V4Cr (R-3m)

The starting structure is a guess, made by putting other elements into another crystal's structure, and relaxing or resizing it with learned potentials.

How was it computed?
We optimised the atoms and lattice with plane-wave r2SCAN in our DFT code, keeping the symmetry. We then ran the hybrid HSE06 (our DFT code) on the result. For comparison we relaxed it with PBEsol (our DFT code) and the machine-learned potential SevenNet-0.

Computing times, on virtual CPUs of a shared AMD EPYC server
Method | k-points | One run
r2SCAN (our DFT code) | 12×12×12 | 40 s on 1 CPU
r2SCAN (VASP) | 12×12×12 | not given
PBEsol (our DFT code) | 12×12×12 | 36 s on 1 CPU
r2SCAN+rVV10 (our DFT code) | 12×12×12 | 36 s on 1 CPU
r2SCAN-L (VASP) | 12×12×12 | not given
HSE06 (our DFT code) | 11×11×11 | 36 s on 8 CPUs
HSEsol (our DFT code) | 11×11×11 | 39 s on 8 CPUs
SevenNet-0 | n/a | under 1 s on 1 CPU
One run is the wall time to compute the 5-atom cell from scratch, at fixed geometry with those k-points, plus any analysis of its bands, orbitals and charges, which differs between methods.

The properties listed below are for a state with no moment on Cr. HSE06 tends to make a metal's bands too wide and its moments too large, so a GGA is often nearer to measurement. The density of states is a broadened average over interpolated bands, and can be 20% or more from the value at the Fermi level itself.

What does the calculation predict?
Property | Method and value
Formation energy (eV/atom) | r2SCAN gives 0.015, PBEsol gives −0.039, SevenNet-0 gives −0.066
Volume per atom (Å³) | r2SCAN gives 12.80, PBEsol gives 12.52, SevenNet-0 gives 13.00
Bulk modulus (GPa) | PBEsol gives 212
Density of states at E_F (states/eV per atom) | r2SCAN gives 1.31, HSE06 gives 1.00, PBEsol gives 1.37
Shear modulus (GPa) | PBEsol gives 40
Debye temperature from elasticity (K) | PBEsol gives 351
Highest phonon at Γ (cm⁻¹) | PBEsol gives 280, SevenNet-0 gives 220

It has no band gap in r2SCAN, and the states at the Fermi level are mainly V d. It has none in HSE06 or HSEsol either.

What is known of its stability?
At 0 K, PBEsol finds no imaginary vibration at the zone centre, though SevenNet-0 finds it unstable against strain.

Where are the atoms?
The crystal is trigonal, R-3m (No. 166, hexagonal axes), with a = 4.152 Å, c = 12.865 Å. Its sites are V 6c (0, 0, 0.1943), 6c (0, 0, 0.3965); Cr 3a (0, 0, 0).